Relaxed structures from a DFT study of interstitial H in InP (F-43m)

They can include metastable forms and reference structures, such as a clean host or a free molecule. Learned potentials proposed many of the starting structures, and made any amorphous part.

A periodic cell (HIn128P128, charge +1), relaxed in HSE06:
257
Lattice="-11.8042 11.8042 11.8042 11.8042 -11.8042 11.8042 11.8042 11.8042 -11.8042" pbc="T T T"
In 11.805 8.852 -8.851
In 8.855 11.806 -8.85
P 7.378 7.378 -7.377
P 13.28 7.377 -7.378
P 10.329 10.329 -7.378
P 7.378 13.281 -7.377
In 11.804 5.902 -5.904
In 17.704 5.901 -5.9
In 14.754 8.849 -5.901
In 8.853 8.854 -5.902
In 5.903 11.804 -5.902
In 11.802 11.802 -5.901
In 8.85 14.755 -5.901
P 7.373 4.431 -4.427
P 13.279 4.428 -4.428
P 4.427 7.377 -4.427
P 10.329 7.378 -4.429
P 7.378 10.328 -4.428
P 13.277 10.326 -4.429
P 4.429 13.279 -4.427
P 10.326 13.278 -4.429
In 11.802 2.956 -2.954
In 8.854 5.903 -2.957
In 14.759 5.901 -2.955
In 5.901 8.854 -2.955
In 11.802 8.851 -2.953
In 2.953 11.806 -2.953
In 8.85 11.803 -2.952
In 5.902 14.755 -2.951
In 17.709 2.955 -2.948
In 2.955 17.707 -2.95
P 13.273 1.486 -1.469
P 19.183 1.478 -1.473
P 4.425 4.425 -1.481
P 10.328 4.43 -1.478
P 16.232 4.428 -1.475
P 7.379 7.379 -1.481
P 13.288 7.381 -1.484
P 4.428 10.331 -1.478
P 10.329 10.331 -1.479
P 1.478 13.279 -1.473
P 7.377 13.279 -1.476
P 4.427 16.23 -1.476
P 1.478 19.18 -1.473
In 0.001 0.002 0.002
In 11.803 0.001 0.001
In 17.711 0.028 0.028
In 8.86 2.944 -0.011
In 2.946 2.954 -0.01
In 14.758 2.956 0.002
In 5.908 5.895 -0.017
In 11.822 5.898 -0.018
In 2.942 8.862 -0.015
In 8.85 8.858 -0.01
In 5.901 11.806 -0.002
In 11.801 11.803 0.002
In 2.952 14.758 -0.001
In 8.849 14.753 0.002
In 0.002 17.707 0.002
P 4.41 1.447 1.447
P 10.357 7.394 1.447
P 13.273 -1.469 1.486
P 19.183 -1.473 1.478
P -1.475 1.477 1.477
P 10.328 1.476 1.476
P 16.227 1.491 1.491
P 1.475 4.426 1.476
P 7.382 4.422 1.468
P 13.282 4.43 1.476
P 4.427 7.377 1.452
P 1.475 10.33 1.474
P 7.378 10.329 1.476
P 4.428 13.282 1.474
P 10.327 13.278 1.477
P 1.476 16.231 1.475
P -1.474 19.18 1.478
P 4.426 19.179 1.475
P 1.473 22.13 1.474
In 8.86 -0.011 2.944
In 5.91 2.89 2.89
In 11.815 2.944 2.944
In 2.944 5.927 2.922
In 8.914 5.893 2.89
In 14.76 5.903 2.95
In -0.011 8.858 2.941
In 5.877 8.859 2.922
In 2.946 11.814 2.942
In -0.002 14.759 2.948
In 11.802 -2.954 2.956
In 17.709 -2.948 2.955
In 2.946 -0.01 2.954
In 14.757 0.002 2.956
In -0.004 2.953 2.953
In 17.709 2.96 2.96
In 11.814 8.858 2.954
In 8.851 11.808 2.953
In 5.9 14.758 2.951
In -2.951 17.708 2.954
In 2.951 17.706 2.951
P 7.372 -4.426 4.431
P 13.279 -4.428 4.428
P 4.425 -1.48 4.425
P 10.328 -1.478 4.43
P 16.232 -1.475 4.427
P 1.475 1.477 4.426
P 7.382 1.468 4.422
P 13.282 1.476 4.43
P -1.478 4.428 4.427
P 4.398 4.37 4.369
P 10.336 4.422 4.422
P 16.231 4.431 4.431
P -4.427 7.379 4.426
P 1.468 7.375 4.422
P 7.435 7.406 4.37
P 13.284 7.379 4.425
P -1.478 10.331 4.425
P 4.43 10.335 4.422
P 10.328 10.329 4.426
P -4.428 13.281 4.425
P 1.473 13.282 4.425
P 7.377 13.281 4.427
P -1.476 16.232 4.425
P 4.426 16.231 4.426
In 6.271 5.534 5.533
In 11.804 -5.904 5.902
In 17.704 -5.9 5.901
In 8.854 -2.956 5.903
In 14.759 -2.955 5.9
In 5.909 -0.017 5.895
In 11.822 -0.018 5.898
In 2.945 2.922 5.927
In 8.914 2.89 5.894
In 14.76 2.95 5.903
In -5.901 5.904 5.904
In -0.013 5.904 5.904
In 11.821 5.895 5.895
In -2.955 8.856 5.899
In 2.861 8.943 5.857
In 8.882 8.859 5.927
In -5.902 11.804 5.9
In -0.028 11.832 5.897
In 5.9 11.817 5.904
In -2.96 14.764 5.899
In 2.948 14.759 5.899
H 5.021 6.78 6.786
P 7.377 -7.377 7.378
P 13.28 -7.378 7.376
P 4.427 -4.427 7.377
P 10.329 -4.429 7.378
P 7.379 -1.48 7.379
P 13.288 -1.484 7.381
P 10.357 1.447 7.393
P 4.427 1.452 7.377
P -4.427 4.426 7.378
P 1.468 4.422 7.375
P 7.434 4.37 7.406
P 13.284 4.425 7.379
P -7.377 7.377 7.377
P -1.481 7.379 7.379
P 10.352 7.377 7.377
P -4.428 10.329 7.376
P 7.382 10.336 7.375
P 1.435 10.369 7.395
P -1.491 13.295 7.381
P 4.425 13.285 7.379
P 4.202 7.601 7.602
In 14.754 -5.901 8.849
In -5.901 8.849 8.849
In -5.904 14.754 8.847
In 11.805 -8.851 8.852
In 8.853 -5.902 8.853
In 5.901 -2.955 8.854
In 11.802 -2.953 8.851
In 2.942 -0.015 8.862
In 8.85 -0.01 8.858
In -0.011 2.942 8.858
In 5.877 2.923 8.858
In 11.814 2.954 8.858
In -2.955 5.9 8.856
In 2.86 5.858 8.945
In 8.882 5.927 8.859
In -0.023 8.859 8.859
In 5.946 8.943 8.944
In 11.819 8.862 8.862
In -8.851 11.806 8.851
In -2.957 11.806 8.85
In 2.945 11.827 8.859
In 8.862 11.815 8.858
P 10.329 -7.377 10.328
P 7.378 -4.427 10.328
P 13.277 -4.428 10.326
P 4.428 -1.478 10.331
P 10.329 -1.478 10.331
P 1.474 1.474 10.329
P 7.378 1.477 10.329
P -1.479 4.425 10.331
P 4.429 4.422 10.336
P 10.328 4.426 10.329
P -4.428 7.377 10.329
P 7.382 7.375 10.336
P -7.381 10.32 10.32
P -1.486 10.335 10.335
P 10.33 10.329 10.329
P -4.43 13.28 10.326
P 1.433 7.395 10.37
P 4.409 10.37 10.369
In 8.855 -8.849 11.806
In 5.903 -5.902 11.804
In 11.802 -5.901 11.801
In 2.953 -2.953 11.806
In 8.85 -2.952 11.803
In 5.901 -0.002 11.806
In 11.801 0.003 11.803
In 2.946 2.942 11.815
In 8.851 2.953 11.807
In -5.902 5.901 11.804
In -0.029 5.897 11.833
In 5.9 5.904 11.817
In -8.851 8.851 11.806
In -2.957 8.851 11.806
In 2.945 8.859 11.827
In 8.863 8.858 11.815
In -5.898 11.787 11.786
P 7.378 -7.376 13.28
P 4.429 -4.426 13.279
P 10.326 -4.428 13.278
P 1.478 -1.473 13.279
P 7.377 -1.475 13.278
P 4.428 1.474 13.282
P 10.327 1.477 13.278
P -4.428 4.426 13.281
P 1.473 4.425 13.282
P 7.377 4.427 13.281
P -1.492 7.381 13.296
P 4.425 7.379 13.285
P -4.43 10.326 13.28
In 8.85 -5.9 14.755
In 5.902 -2.95 14.755
In 2.952 -0.001 14.758
In 8.85 0.002 14.752
In -0.002 2.949 14.759
In 5.9 2.951 14.758
In -2.961 5.899 14.765
In 2.948 5.9 14.759
In -5.904 8.848 14.754
P 4.427 -1.476 16.23
P 1.476 1.475 16.231
P -1.477 4.426 16.232
P 4.426 4.427 16.231
In 2.955 -2.95 17.707
In 0.002 0.002 17.707
In -2.952 2.954 17.708
In 2.95 2.951 17.706
P 1.478 -1.473 19.179
P -1.474 1.478 19.18
P 4.426 1.475 19.179
P 1.473 1.475 22.129

A periodic cell (HIn128P128, charge -1), relaxed in HSE06:
257
Lattice="-11.8042 11.8042 11.8042 11.8042 -11.8042 11.8042 11.8042 11.8042 -11.8042" pbc="T T T"
P 7.373 7.374 -7.372
P 13.279 7.373 -7.368
P 10.329 10.33 -7.379
P 7.372 13.28 -7.368
In 5.9 5.9 -5.889
In 11.802 5.901 -5.897
In 8.855 8.856 -5.905
In 5.9 11.802 -5.897
In 11.802 11.803 -5.888
P 7.357 4.416 -4.406
P 13.28 4.425 -4.424
P 4.416 7.357 -4.406
P 10.322 7.374 -4.423
P 7.373 10.323 -4.423
P 13.279 10.319 -4.422
P 4.424 13.28 -4.424
P 10.319 13.28 -4.422
In 14.757 5.904 -2.953
In 5.904 14.757 -2.954
In 5.849 2.98 -2.899
In 11.802 2.953 -2.949
In 2.98 5.85 -2.898
In 8.84 5.9 -2.949
In 5.9 8.84 -2.949
In 11.802 8.848 -2.95
In 2.952 11.803 -2.949
In 8.848 11.802 -2.95
P 13.279 1.477 -1.473
P 10.325 4.427 -1.476
P 16.231 4.427 -1.476
P 7.357 7.358 -1.465
P 13.28 7.375 -1.474
P 4.426 10.326 -1.476
P 10.321 10.322 -1.474
P 1.476 13.279 -1.473
P 7.375 13.28 -1.474
P 4.427 16.232 -1.477
P 4.319 4.319 -1.368
In 11.801 -0.001 -0.001
In 17.711 0 0.001
In 8.847 2.95 0.001
In 14.758 2.95 0.001
In 20.643 2.957 -0.006
In 5.849 5.85 -0.029
In 11.802 5.9 -0.001
In 2.949 8.848 0.001
In 8.84 8.84 -0.004
In -0.001 11.802 -0.001
In 5.899 11.803 -0.001
In 11.8 11.801 -0.003
In 2.95 14.758 0.001
In 0 17.712 0.001
In 2.956 20.644 -0.006
In 0.085 0.085 0.066
In 2.722 2.724 0.228
H 1.532 1.539 1.414
P 13.28 -1.473 1.475
P 4.536 1.455 1.497
P 10.327 1.475 1.476
P 16.232 1.474 1.477
P 22.081 1.478 1.473
P 7.385 4.443 1.47
P 13.279 4.424 1.474
P 1.455 4.539 1.496
P 4.442 7.386 1.47
P 10.331 7.381 1.473
P 1.475 10.328 1.476
P 7.38 10.332 1.473
P -1.474 13.281 1.475
P 4.424 13.279 1.474
P 1.473 16.232 1.477
P 1.478 22.084 1.474
In 2.888 0.082 2.869
In 0.086 2.884 2.864
In 8.854 5.908 2.948
In 14.756 5.898 2.948
In 5.908 8.856 2.948
In 11.804 8.855 2.949
In 8.855 11.805 2.949
In 5.898 14.756 2.948
In 5.883 -2.932 2.964
In 11.805 -2.949 2.951
In 8.85 -0.001 2.952
In 14.758 -0.004 2.955
In 20.642 -0.002 2.953
In 17.711 2.95 2.951
In 5.941 2.962 2.963
In 11.801 2.952 2.952
In -2.931 5.882 2.965
In 2.962 5.943 2.963
In -0.001 8.851 2.952
In -2.95 11.806 2.951
In 2.951 11.802 2.952
In -0.004 14.759 2.955
In 2.949 17.712 2.951
In -0.002 20.643 2.953
P 7.371 -4.421 4.423
P 13.282 -4.423 4.423
P 10.329 -1.476 4.427
P 16.229 -1.483 4.434
P 4.387 -1.442 4.393
P 7.391 1.472 4.445
P 13.28 1.476 4.424
P -1.441 4.385 4.391
P 4.427 4.429 4.423
P 10.328 4.429 4.428
P 16.232 4.426 4.426
P -4.421 7.372 4.423
P 1.472 7.393 4.445
P 7.379 7.38 4.428
P 13.278 7.372 4.419
P -1.477 10.33 4.427
P 4.429 10.329 4.428
P 10.327 10.328 4.426
P -4.424 13.282 4.423
P 1.475 13.281 4.425
P 7.371 13.278 4.419
P -1.483 16.229 4.434
P 4.426 16.233 4.426
P 1.478 1.477 4.476
In 5.901 -5.897 5.902
In 11.807 -5.896 5.9
In 8.849 -2.951 5.902
In 14.759 -2.964 5.915
In 2.962 -2.935 5.886
In 5.882 -0.013 5.883
In 11.805 0 5.9
In -2.934 2.963 5.885
In 2.956 2.957 5.916
In 8.86 2.95 5.911
In 14.756 2.951 5.9
In -5.898 5.902 5.902
In -0.014 5.882 5.882
In 5.899 5.9 5.899
In 11.802 5.906 5.905
In -2.952 8.849 5.902
In 14.754 8.844 5.894
In 2.95 8.861 5.912
In 8.853 8.853 5.906
In -5.897 11.808 5.9
In -0.001 11.806 5.9
In 5.905 11.802 5.905
In -2.965 14.759 5.915
In 2.95 14.757 5.9
In 8.843 14.754 5.894
P 7.375 -7.375 7.375
P 13.285 -7.361 7.37
P 4.422 -4.422 7.373
P 10.326 -4.424 7.375
P 7.371 -1.472 7.372
P 13.282 -1.472 7.374
P 4.435 1.474 7.381
P 10.335 1.474 7.384
P -4.422 4.423 7.373
P 1.474 4.435 7.381
P 7.379 4.43 7.379
P 13.279 4.425 7.375
P -7.375 7.376 7.375
P -1.472 7.372 7.371
P 4.429 7.38 7.379
P 10.332 7.384 7.383
P -4.425 10.327 7.375
P 1.473 10.336 7.384
P 7.383 10.332 7.384
P 13.276 10.31 7.363
P -7.362 13.285 7.37
P -1.473 13.282 7.374
P 4.424 13.28 7.375
P 10.309 13.276 7.363
In 5.901 -2.951 8.848
In 11.807 -2.949 8.847
In 2.949 0 8.848
In 8.85 -0.002 8.85
In 0 2.95 8.847
In -2.951 5.902 8.848
In 14.754 5.902 8.849
In -0.002 8.85 8.849
In -2.95 11.808 8.847
In 5.901 14.754 8.849
In 8.856 -5.904 8.855
In 5.905 2.95 8.853
In 11.807 2.952 8.857
In 2.95 5.906 8.853
In 8.853 5.907 8.853
In -5.905 8.857 8.855
In 5.906 8.854 8.853
In 11.79 8.873 8.873
In 2.952 11.807 8.857
In 8.873 11.791 8.873
P 10.332 -7.376 10.327
P 7.375 -4.424 10.326
P 13.285 -4.418 10.312
P 4.426 -1.475 10.327
P 10.326 -1.476 10.326
P 1.473 1.474 10.327
P 7.38 1.476 10.33
P -1.475 4.426 10.326
P 4.427 4.428 10.328
P 10.329 4.429 10.329
P -4.425 7.376 10.326
P 1.475 7.38 10.33
P 7.382 7.382 10.332
P 13.278 7.374 10.32
P -7.377 10.332 10.327
P -1.476 10.327 10.326
P 4.428 10.33 10.329
P -4.42 13.285 10.313
P 7.373 13.278 10.32
P 10.363 10.363 10.369
In 5.901 -5.898 11.805
In 11.791 -5.861 11.793
In 2.95 -2.949 11.803
In 8.843 -2.943 11.805
In 5.897 0.003 11.803
In -2.95 2.951 11.803
In 2.95 2.95 11.801
In 8.854 2.953 11.804
In -5.899 5.902 11.805
In 0.003 5.898 11.803
In 5.904 5.904 11.802
In -2.944 8.844 11.805
In 2.952 8.855 11.804
In 8.869 8.87 11.792
In -5.863 11.792 11.793
P 7.373 -7.369 13.281
P 4.424 -4.424 13.28
P 10.309 -4.412 13.283
P 1.475 -1.473 13.279
P 7.371 -1.468 13.281
P -1.474 1.476 13.279
P 4.423 1.477 13.28
P -4.425 4.425 13.28
P 1.476 4.424 13.28
P 7.375 4.425 13.279
P -7.37 7.374 13.281
P -1.469 7.372 13.281
P 4.424 7.375 13.279
P 10.319 7.373 13.28
P -4.413 10.31 13.283
P 7.372 10.319 13.28
In 5.905 -2.954 14.757
In 2.951 -0.001 14.758
In -0.001 2.952 14.758
In 5.899 2.953 14.757
In -2.954 5.906 14.757
In 2.952 5.9 14.757
In 8.848 5.901 14.757
In 5.9 8.848 14.757
P 4.429 -1.477 16.231
P 1.475 1.475 16.231
P -1.478 4.429 16.231
P 4.426 4.427 16.233
In -0.001 -0.001 17.708
In 2.949 2.95 17.712
In 2.962 -0.012 20.617
In -0.013 2.962 20.617
P 1.455 1.455 22.021

A periodic cell (HIn128P128, charge +1), relaxed in DD-r2SCAN (10.3% exact exchange):
257
Lattice="-11.784 11.784 11.784 11.784 -11.784 11.784 11.784 11.784 -11.784" pbc="T T T"
In 11.784 8.837 -8.835
In 8.84 11.786 -8.834
P 7.364 7.366 -7.364
P 13.257 7.364 -7.365
P 10.311 10.311 -7.365
P 7.365 13.258 -7.364
In 11.783 5.892 -5.893
In 17.674 5.891 -5.89
In 8.837 8.838 -5.892
In 14.728 8.834 -5.89
In 5.893 11.784 -5.892
In 11.781 11.781 -5.891
In 8.834 14.73 -5.89
P 7.36 4.424 -4.418
P 13.256 4.42 -4.42
P 4.419 7.364 -4.419
P 10.311 7.365 -4.421
P 7.365 10.311 -4.42
P 13.254 10.308 -4.421
P 4.421 13.257 -4.419
P 10.308 13.255 -4.421
In 8.838 5.893 -2.951
In 17.678 2.95 -2.943
In 11.781 2.951 -2.948
In 14.733 5.891 -2.95
In 5.89 8.839 -2.95
In 11.781 8.836 -2.947
In 2.947 11.786 -2.948
In 8.835 11.783 -2.947
In 5.891 14.73 -2.945
In 2.949 17.677 -2.945
P 7.361 1.473 -1.475
P 13.25 1.483 -1.466
P 19.149 1.475 -1.47
P 4.417 4.418 -1.477
P 10.31 4.423 -1.475
P 16.203 4.42 -1.473
P 7.366 7.367 -1.477
P 13.265 7.368 -1.481
P 4.42 10.313 -1.475
P 10.311 10.314 -1.476
P 1.475 13.256 -1.47
P 7.364 13.256 -1.473
P 4.419 16.203 -1.473
P 1.475 19.147 -1.47
In 0.001 0.002 0.003
In 11.782 0.001 0.001
In 17.68 0.027 0.028
In 2.94 2.949 -0.009
In 8.844 2.94 -0.01
In 14.732 2.951 0.002
In 5.898 5.886 -0.016
In 11.801 5.888 -0.017
In 2.936 8.847 -0.014
In 8.835 8.843 -0.01
In 5.89 11.786 -0.002
In 11.781 11.783 0.003
In 2.947 14.733 -0.001
In 8.834 14.728 0.002
In 0.002 17.677 0.003
P 4.402 1.445 1.446
P 10.338 7.381 1.446
P 7.361 -1.475 1.474
P 13.25 -1.467 1.483
P 19.149 -1.471 1.476
P -1.473 1.474 1.474
P 10.31 1.474 1.474
P 16.199 1.488 1.489
P 1.472 4.418 1.474
P 7.368 4.415 1.467
P 13.259 4.423 1.474
P 4.419 7.365 1.45
P 1.472 10.312 1.472
P 7.365 10.312 1.474
P 4.42 13.26 1.471
P 10.309 13.256 1.474
P 1.473 16.203 1.473
P -1.472 19.147 1.476
P 4.418 19.146 1.473
P 1.47 22.092 1.472
In 2.94 -0.01 2.949
In 8.844 -0.01 2.94
In -0.005 2.948 2.948
In 5.899 2.887 2.887
In 11.794 2.94 2.94
In 2.939 5.917 2.917
In 8.897 5.885 2.887
In 14.735 5.893 2.945
In -0.012 8.843 2.937
In 5.867 8.845 2.917
In 11.793 8.844 2.949
In 2.94 11.795 2.937
In 8.836 11.788 2.948
In -0.003 14.733 2.944
In 5.89 14.733 2.946
In -2.947 17.677 2.949
In 2.945 17.676 2.946
In 11.781 -2.948 2.951
In 17.678 -2.943 2.95
In 14.732 0.002 2.951
In 17.678 2.955 2.956
P 7.36 -4.419 4.424
P 13.256 -4.42 4.42
P 4.417 -1.478 4.418
P 10.31 -1.475 4.423
P 16.203 -1.473 4.42
P 1.471 1.474 4.418
P 7.368 1.466 4.416
P 13.259 1.473 4.423
P -1.476 4.42 4.42
P 4.389 4.364 4.365
P 10.317 4.415 4.416
P 16.202 4.424 4.424
P -4.42 7.366 4.419
P 1.465 7.362 4.414
P 7.419 7.395 4.365
P 13.261 7.367 4.418
P -1.476 10.313 4.418
P 4.422 10.319 4.414
P 10.31 10.312 4.418
P -4.42 13.258 4.419
P 1.47 13.259 4.418
P 7.364 13.259 4.42
P -1.474 16.204 4.419
P 4.418 16.203 4.419
In 6.254 5.53 5.53
In 2.857 8.927 5.846
In 11.783 -5.893 5.892
In 17.673 -5.89 5.891
In 8.838 -2.951 5.894
In 14.733 -2.95 5.891
In 5.898 -0.017 5.886
In 11.801 -0.017 5.889
In 2.939 2.917 5.917
In 8.897 2.887 5.885
In 14.735 2.945 5.894
In -5.891 5.894 5.894
In -0.014 5.894 5.894
In 11.8 5.886 5.886
In -2.951 8.841 5.89
In 8.867 8.845 5.917
In -5.893 11.784 5.891
In -0.028 11.811 5.888
In 5.889 11.797 5.894
In -2.956 14.739 5.889
In 2.943 14.734 5.89
H 5.017 6.767 6.766
P 7.364 -7.364 7.366
P 13.257 -7.365 7.364
P 4.419 -4.419 7.364
P 10.311 -4.421 7.365
P 7.366 -1.478 7.367
P 13.264 -1.481 7.369
P 4.419 1.45 7.365
P 10.338 1.445 7.381
P -4.42 4.419 7.366
P 1.465 4.414 7.362
P 7.419 4.365 7.395
P 13.261 4.418 7.367
P -7.365 7.364 7.364
P -1.479 7.366 7.366
P 10.333 7.365 7.365
P -4.421 10.311 7.364
P 7.369 10.319 7.362
P 1.433 10.35 7.382
P -1.489 13.272 7.369
P 4.417 13.262 7.366
P 4.199 7.585 7.585
In 11.784 -8.835 8.837
In 8.837 -5.892 8.839
In 14.728 -5.891 8.834
In 5.89 -2.95 8.839
In 11.781 -2.948 8.836
In 2.936 -0.015 8.847
In 8.834 -0.01 8.844
In -0.011 2.936 8.843
In 5.866 2.917 8.845
In 11.793 2.949 8.844
In -2.951 5.889 8.841
In 8.866 5.917 8.845
In -5.891 8.834 8.834
In -0.023 8.844 8.844
In 11.798 8.847 8.847
In -8.837 11.786 8.837
In -2.952 11.786 8.836
In 2.94 11.806 8.844
In 8.847 11.795 8.843
In -5.894 14.729 8.833
In 2.857 5.846 8.927
In 5.937 8.927 8.927
P 10.311 -7.365 10.311
P 7.365 -4.42 10.311
P 13.254 -4.421 10.309
P 4.42 -1.476 10.314
P 10.311 -1.476 10.314
P 1.472 1.472 10.312
P 7.365 1.474 10.312
P -1.476 4.418 10.314
P 4.422 4.414 10.319
P 10.31 4.418 10.312
P -4.421 7.364 10.311
P 7.369 7.362 10.319
P -7.369 10.303 10.303
P -1.484 10.317 10.318
P 10.311 10.312 10.312
P 1.433 7.381 10.351
P 4.402 10.35 10.351
In 8.84 -8.835 11.786
In 5.893 -5.892 11.784
In 11.781 -5.891 11.782
In 2.947 -2.948 11.786
In 8.835 -2.947 11.783
In 5.89 -0.003 11.787
In 11.781 0.002 11.783
In 2.94 2.936 11.795
In 8.835 2.948 11.788
In -5.893 5.891 11.784
In -0.028 5.888 11.812
In 5.889 5.894 11.797
In -8.837 8.836 11.786
In -2.952 8.836 11.786
In 2.94 8.844 11.806
In 8.847 8.843 11.795
In -5.889 11.767 11.767
P 7.365 -7.364 13.258
P 4.421 -4.419 13.257
P 10.308 -4.421 13.256
P 1.475 -1.47 13.256
P 7.364 -1.473 13.257
P 4.42 1.471 13.26
P 10.309 1.474 13.256
P -4.42 4.418 13.258
P 1.47 4.418 13.26
P 7.364 4.42 13.259
P -1.489 7.369 13.273
P 4.417 7.366 13.263
In 8.834 -5.89 14.73
In 5.891 -2.946 14.73
In 2.947 -0.001 14.733
In 8.834 0.002 14.728
In -0.002 2.944 14.734
In 5.89 2.946 14.733
In -2.956 5.889 14.739
In 2.943 5.889 14.734
In -5.894 8.833 14.729
P 4.419 -1.473 16.203
P 1.473 1.472 16.203
P -1.474 4.418 16.204
P 4.418 4.419 16.204
In 2.949 -2.945 17.677
In 0.002 0.003 17.677
In -2.947 2.949 17.678
In 2.945 2.946 17.676
P 1.475 -1.471 19.147
P -1.472 1.476 19.147
P 4.418 1.473 19.147
P 1.47 1.472 22.092
